Relaxed crystal structures

ScTiFe4 (P63mc), relaxed in r2SCAN:
{"group": "P6_3mc", "cell": {"a": 4.925, "c": 8.019}, "sites": [["Ti", "2b", "1/3", "2/3", 0.063], ["Sc", "2b", "1/3", "2/3", 0.4393], ["Fe", "2a", 0, 0, 0.0023], ["Fe", "6c", 0.8321, 0.1679, 0.2523]]}

ZrTiCr4 (P63mc), relaxed in r2SCAN:
{"group": "P6_3mc", "cell": {"a": 4.981, "c": 7.957}, "sites": [["Ti", "2b", "1/3", "2/3", 0.062], ["Zr", "2b", "1/3", "2/3", 0.4424], ["Cr", "2a", 0, 0, 0.0011], ["Cr", "6c", 0.8313, 0.1687, 0.2525]]}

TiFeBe4 (P-6m2), no spin, relaxed in r2SCAN:
{"group": "P-6m2", "cell": {"a": 4.326, "c": 3.692}, "sites": [["Ti", "1a", 0, 0, 0], ["Fe", "1c", "1/3", "2/3", 0], ["Be", "1e", "2/3", "1/3", 0], ["Be", "3k", 0.4964, 0.5036, 0.5]]}

TiCuBe4 (Cmmm), relaxed in r2SCAN:
{"group": "Cmmm", "cell": {"a": 7.907, "b": 4.345, "c": 3.507}, "sites": [["Ti", "2a", 0, 0, 0], ["Cu", "2c", 0.5, 0, 0.5], ["Be", "4g", 0.3215, 0, 0], ["Be", "4f", 0.25, 0.25, 0.5]]}

TiBe4Zn (Cmmm), relaxed in r2SCAN:
{"group": "Cmmm", "cell": {"a": 8.019, "b": 4.406, "c": 3.523}, "sites": [["Ti", "2a", 0, 0, 0], ["Zn", "2c", 0.5, 0, 0.5], ["Be", "4g", 0.3157, 0, 0], ["Be", "4f", 0.25, 0.25, 0.5]]}

TiCoBe4 (Cmmm), relaxed in r2SCAN:
{"group": "Cmmm", "cell": {"a": 7.963, "b": 4.309, "c": 3.426}, "sites": [["Ti", "2a", 0, 0, 0], ["Co", "2c", 0.5, 0, 0.5], ["Be", "4g", 0.3251, 0, 0], ["Be", "4f", 0.25, 0.25, 0.5]]}

TiCoBe4 (Cmmm), no spin, relaxed in r2SCAN:
{"group": "Cmmm", "cell": {"a": 7.837, "b": 4.318, "c": 3.452}, "sites": [["Ti", "2a", 0, 0, 0], ["Co", "2c", 0.5, 0, 0.5], ["Be", "4g", 0.3293, 0, 0], ["Be", "4f", 0.25, 0.25, 0.5]]}

TiFeBe4 (Cmmm), relaxed in r2SCAN:
{"group": "Cmmm", "cell": {"a": 8.212, "b": 4.254, "c": 3.46}, "sites": [["Ti", "2a", 0, 0, 0], ["Fe", "2c", 0.5, 0, 0.5], ["Be", "4g", 0.3178, 0, 0], ["Be", "4f", 0.25, 0.25, 0.5]]}

TiNiBe4 (Cmmm), relaxed in r2SCAN:
{"group": "Cmmm", "cell": {"a": 7.797, "b": 4.321, "c": 3.493}, "sites": [["Ti", "2a", 0, 0, 0], ["Ni", "2c", 0.5, 0, 0.5], ["Be", "4g", 0.3276, 0, 0], ["Be", "4f", 0.25, 0.25, 0.5]]}

TiRhBe4 (Cmmm), relaxed in r2SCAN:
{"group": "Cmmm", "cell": {"a": 8.262, "b": 4.33, "c": 3.541}, "sites": [["Ti", "2a", 0, 0, 0], ["Rh", "2c", 0.5, 0, 0.5], ["Be", "4g", 0.316, 0, 0], ["Be", "4f", 0.25, 0.25, 0.5]]}
